Relaxed crystal structures

Mg2Zn3SeS4 (Imm2), relaxed in r2SCAN:
{"group": "Imm2", "cell": {"a": 3.923, "b": 3.922, "c": 27.827}, "sites": [["Zn", "2a", 0, 0, 0], ["Se", "2b", 0, 0.5, 0.052], ["Zn", "2a", 0, 0, 0.6041], ["S", "2b", 0, 0.5, 0.6511], ["Mg", "2a", 0, 0, 0.2031], ["S", "2b", 0, 0.5, 0.2553], ["Mg", "2a", 0, 0, 0.8075], ["S", "2b", 0, 0.5, 0.8596], ["Zn", "2a", 0, 0, 0.4064], ["S", "2b", 0, 0.5, 0.4532]]}
